Relaxed structures: I41/amd YSi2(001) on Fm-3m Cu(100)

2 cells of YSi2(001) on 5 of Cu(100), with [110] along [01-3]; the film is strained by +1.0% and +1.0% in the plane and −1.3% along its normal. The learned potential PET-MAD placed the film on the substrate, for up to three pairs of terminations. DFT then relaxed up to 6 Å on each side of the interface, with the rest of the substrate held and the rest of the film rigid, and the same atoms of each slab alone.

The strained slab of I41/amd YSi2(001) alone (16 Si and 8 Y atoms), relaxed in r2SCAN+rVV10:
24
Lattice="2.5239 5.0479 0 -5.0479 2.5239 0 0 0 25.92" pbc="T T F"
Si -1.892 1.907 6.6
Si -3.154 5.693 6.6
Y -4.416 3.169 7.718
Y -0.63 4.431 7.718
Si -1.892 1.908 8.861
Si -3.154 5.694 8.861
Si 0.002 2.538 10.064
Si -1.26 6.323 10.064
Y -2.523 3.8 11.259
Y 1.263 5.062 11.259
Si -0.002 2.537 12.344
Si -1.264 6.323 12.344
Si -4.411 3.172 13.566
Si -0.625 4.434 13.566
Y -1.888 1.908 14.68
Y -3.15 5.694 14.68
Si -4.412 3.169 15.866
Si -0.626 4.431 15.866
Si -2.521 3.803 17.091
Si 1.265 5.065 17.091
Y 0.005 2.536 18.291
Y -1.257 6.322 18.291
Si -2.522 3.795 19.373
Si 1.264 5.057 19.373
